Relaxed structures from a DFT study of the gas-phase abstraction Rh(cod)Cp + CH3 → Rh(cyclo[CH2CH2CHCHCH2CHCHCH])Cp + CH4; cod: 1,5-cyclooctadiene

They can include metastable forms and fragments. Learned potentials proposed many of the starting structures.

A free molecule (13 C, 16 H and 1 Rh atoms, doublet), relaxed in ωB97X-D3(BJ):
30
pbc="F F F"
Rh 0.454 -0.2 -0.463
C 0.774 1.396 1.073
H 1.818 1.729 1.105
C -0.166 2.348 0.638
H 0.194 3.339 0.345
C -1.567 1.937 0.261
H -2.227 1.799 1.135
H -2.031 2.733 -0.342
C -1.494 0.658 -0.573
H -1.736 0.79 -1.633
C -1.573 -0.653 -0.055
H -1.891 -1.428 -0.761
C -1.782 -1.007 1.406
H -1.575 -2.083 1.514
H -2.84 -0.863 1.698
C -0.832 -0.221 2.316
H -1.294 0.718 2.656
H -0.629 -0.8 3.231
C 0.49 0.088 1.609
H 1.362 -0.407 2.052
C 2.246 -1.554 -0.826
H 2.792 -2.049 -0.024
C 1.151 -2.084 -1.542
H 0.693 -3.061 -1.392
C 0.719 -1.08 -2.478
H -0.103 -1.187 -3.186
C 1.614 0.032 -2.401
H 1.581 0.931 -3.014
C 2.523 -0.237 -1.342
H 3.328 0.416 -1.006

The reactants' complex (14 C, 20 H and 1 Rh atoms, doublet), relaxed in ωB97X-D3(BJ):
35
pbc="F F F"
Rh 0.781 0.217 0.163
C 0.046 -1.208 -1.18
H 0.646 -2.123 -1.092
C 0.631 -0.132 -1.901
H 1.638 -0.3 -2.298
C -0.2 0.906 -2.651
H -1.144 0.449 -2.985
H 0.329 1.202 -3.571
C -0.465 2.145 -1.784
H -1.393 2.662 -2.093
H 0.354 2.867 -1.931
C -0.505 1.806 -0.304
H -0.282 2.653 0.355
C -1.258 0.745 0.263
H -1.54 0.859 1.316
C -2.174 -0.159 -0.559
H -2.576 0.409 -1.413
H -3.048 -0.437 0.05
C -1.449 -1.427 -1.033
H -1.882 -1.807 -1.979
H -1.595 -2.224 -0.288
C 2.032 1.256 1.72
H 1.877 2.295 2.012
C 1.42 0.114 2.351
H 0.718 0.149 3.183
C 1.887 -1.048 1.699
H 1.614 -2.076 1.934
C 2.758 -0.625 0.634
H 3.288 -1.289 -0.05
C 2.905 0.797 0.7
H 3.537 1.412 0.061
C -1.735 -2.02 2.668
H -2.8 -1.859 2.489
H -0.995 -1.531 2.031
H -1.42 -2.677 3.482
